Relaxed structures from a DFT study of these cases:
- Ge in place of one Al atom in the top plane of the Al-terminated RuAl(100) surface
- Ge in place of one Al atom 2.8 Å below the Al-terminated RuAl(100) surface
- Ge in place of one Al atom 5.8 Å below the Al-terminated RuAl(100) surface

They can include metastable forms, forms that only their symmetry keeps from distorting, and reference structures, such as a clean host or a free molecule. Many lattices were held, and may come from another functional. Learned potentials proposed many of the starting structures, and made any amorphous part.

A slab (39 Al, 1 Ge and 32 Ru atoms), relaxed in rev-vdW-DF2 with the first 24 atoms held:
72
Lattice="8.4615 0 0 0 8.4615 0 0 0 25.5" pbc="T T F"
Al 0 0 5.5
Al 4.231 0 5.5
Al 2.115 2.115 5.5
Al 6.346 2.115 5.5
Al 0 4.231 5.5
Al 4.231 4.231 5.5
Al 2.115 6.346 5.5
Al 6.346 6.346 5.5
Ru 2.115 0 6.996
Ru 6.346 0 6.996
Ru 0 2.115 6.996
Ru 4.231 2.115 6.996
Ru 2.115 4.231 6.996
Ru 6.346 4.231 6.996
Ru 0 6.346 6.996
Ru 4.231 6.346 6.996
Al 0 0 8.492
Al 4.231 0 8.492
Al 2.115 2.115 8.492
Al 6.346 2.115 8.492
Al 0 4.231 8.492
Al 4.231 4.231 8.492
Al 2.115 6.346 8.492
Al 6.346 6.346 8.492
Ru 2.115 0 9.987
Ru 6.346 0 9.987
Ru 0 2.116 9.987
Ru 4.231 2.116 9.987
Ru 2.115 4.231 9.987
Ru 6.346 4.231 9.987
Ru 0 6.346 9.987
Ru 4.231 6.346 9.987
Al 0 0.001 11.475
Al 4.231 0.001 11.474
Al 2.115 2.116 11.475
Al 6.346 2.116 11.475
Al 0 4.232 11.474
Al 4.23 4.232 11.475
Al 2.115 6.347 11.475
Al 6.346 6.347 11.475
Ru 2.114 0.001 12.969
Ru 6.346 0.001 12.969
Ru -0.001 2.116 12.968
Ru 4.23 2.117 12.969
Ru 2.115 4.232 12.968
Ru 6.345 4.232 12.968
Ru -0.001 6.348 12.968
Ru 4.23 6.347 12.969
Al 0 0.001 14.447
Al 4.23 0.001 14.435
Al 2.118 2.113 14.448
Al 6.342 2.114 14.448
Al 0 4.232 14.443
Al 4.231 4.232 14.447
Al 2.118 6.351 14.449
Al 6.343 6.351 14.449
Ru 2.131 0.002 16.03
Ru 6.33 0.001 16.03
Ru 0 2.11 16.007
Ru 4.23 2.101 16.03
Ru 2.123 4.232 16.007
Ru 6.339 4.232 16.008
Ru 0 6.355 16.008
Ru 4.23 6.363 16.031
Al 0 4.232 17.237
Al 0 0.001 17.275
Al 2.094 2.138 17.269
Al 6.367 2.138 17.269
Al 4.231 4.232 17.275
Al 2.094 6.326 17.269
Al 6.367 6.326 17.269
Ge 4.23 0.002 17.361

A slab (39 Al, 1 Ge and 32 Ru atoms), relaxed in rev-vdW-DF2 with the first 24 atoms held:
72
Lattice="8.4615 0 0 0 8.4615 0 0 0 25.5" pbc="T T F"
Al 0 0 5.5
Al 4.231 0 5.5
Al 2.115 2.115 5.5
Al 6.346 2.115 5.5
Al 0 4.231 5.5
Al 4.231 4.231 5.5
Al 2.115 6.346 5.5
Al 6.346 6.346 5.5
Ru 2.115 0 6.996
Ru 6.346 0 6.996
Ru 0 2.115 6.996
Ru 4.231 2.115 6.996
Ru 2.115 4.231 6.996
Ru 6.346 4.231 6.996
Ru 0 6.346 6.996
Ru 4.231 6.346 6.996
Al 0 0 8.492
Al 4.231 0 8.492
Al 2.115 2.115 8.492
Al 6.346 2.115 8.492
Al 0 4.231 8.492
Al 4.231 4.231 8.492
Al 2.115 6.346 8.492
Al 6.346 6.346 8.492
Ru 2.11 0 9.985
Ru 6.352 0 9.985
Ru 0 2.116 9.989
Ru 4.231 2.121 9.986
Ru 2.115 4.231 9.989
Ru 6.347 4.231 9.989
Ru 0 6.346 9.989
Ru 4.231 6.341 9.985
Al 4.231 0 11.434
Al 0 0 11.482
Al 2.119 2.111 11.478
Al 6.342 2.111 11.478
Al 0 4.231 11.479
Al 4.231 4.231 11.482
Al 2.12 6.35 11.478
Al 6.342 6.35 11.478
Ru 2.138 0 12.987
Ru 6.324 0 12.986
Ru 0 2.111 12.965
Ru 4.231 2.093 12.986
Ru 2.12 4.231 12.965
Ru 6.342 4.231 12.965
Ru 0 6.351 12.965
Ru 4.231 6.369 12.987
Al 0 0 14.449
Al 4.231 4.231 14.449
Ge 4.231 0 14.451
Al 2.085 2.147 14.45
Al 6.377 2.147 14.45
Al 0 4.231 14.452
Al 2.085 6.316 14.45
Al 6.377 6.316 14.45
Ru 2.135 0.001 15.993
Ru 6.327 0.001 15.994
Ru 0 2.113 16.032
Ru 4.231 2.096 15.993
Ru 2.118 4.231 16.031
Ru 6.344 4.231 16.031
Ru 0 6.349 16.031
Ru 4.231 6.366 15.994
Al 0.001 0 17.26
Al 4.231 0.001 17.315
Al 2.125 2.107 17.271
Al 6.338 2.107 17.271
Al 0 4.231 17.282
Al 4.231 4.231 17.26
Al 2.124 6.355 17.271
Al 6.338 6.355 17.271

A slab (39 Al, 1 Ge and 32 Ru atoms), relaxed in rev-vdW-DF2 with the first 24 atoms held:
72
Lattice="8.4615 0 0 0 8.4615 0 0 0 25.5" pbc="T T F"
Al 0 0 5.5
Al 4.231 0 5.5
Al 2.115 2.115 5.5
Al 6.346 2.115 5.5
Al 0 4.231 5.5
Al 4.231 4.231 5.5
Al 2.115 6.346 5.5
Al 6.346 6.346 5.5
Ru 2.115 0 6.996
Ru 6.346 0 6.996
Ru 0 2.115 6.996
Ru 4.231 2.115 6.996
Ru 2.115 4.231 6.996
Ru 6.346 4.231 6.996
Ru 0 6.346 6.996
Ru 4.231 6.346 6.996
Al 0 0 8.492
Al 4.231 0 8.492
Al 2.115 2.115 8.492
Al 6.346 2.115 8.492
Al 0 4.231 8.492
Al 4.231 4.231 8.492
Al 2.115 6.346 8.492
Al 6.346 6.346 8.492
Ru 2.1 0 10.008
Ru 6.362 0 10.008
Ru 0 2.099 10.008
Ru 4.231 2.111 9.981
Ru 2.111 4.231 9.981
Ru 6.351 4.231 9.981
Ru 0 6.362 10.008
Ru 4.231 6.351 9.981
Ge 0 0 11.481
Al 4.231 0 11.481
Al 2.146 2.146 11.481
Al 6.316 2.146 11.48
Al 0 4.231 11.481
Al 4.231 4.231 11.48
Al 2.146 6.316 11.481
Al 6.316 6.315 11.481
Ru 2.097 0 12.959
Ru 6.366 0 12.958
Ru 0 2.096 12.958
Ru 4.232 2.11 12.983
Ru 2.11 4.231 12.982
Ru 6.352 4.23 12.983
Ru 0 6.365 12.959
Ru 4.231 6.352 12.982
Al 0 0 14.492
Al 4.231 0 14.459
Al 2.113 2.113 14.459
Al 6.35 2.112 14.46
Al 0 4.231 14.459
Al 4.231 4.231 14.46
Al 2.113 6.349 14.459
Al 6.349 6.349 14.459
Ru 2.117 0 16.02
Ru 6.345 0 16.02
Ru 0 2.116 16.02
Ru 4.231 2.115 16.02
Ru 2.115 4.231 16.02
Ru 6.347 4.231 16.02
Ru 0 6.345 16.02
Ru 4.231 6.347 16.02
Al 0.001 -0.001 17.283
Al 4.232 -0.001 17.279
Al 2.117 2.115 17.278
Al 6.347 2.115 17.278
Al 0.001 4.23 17.279
Al 4.232 4.23 17.277
Al 2.117 6.345 17.278
Al 6.347 6.345 17.278
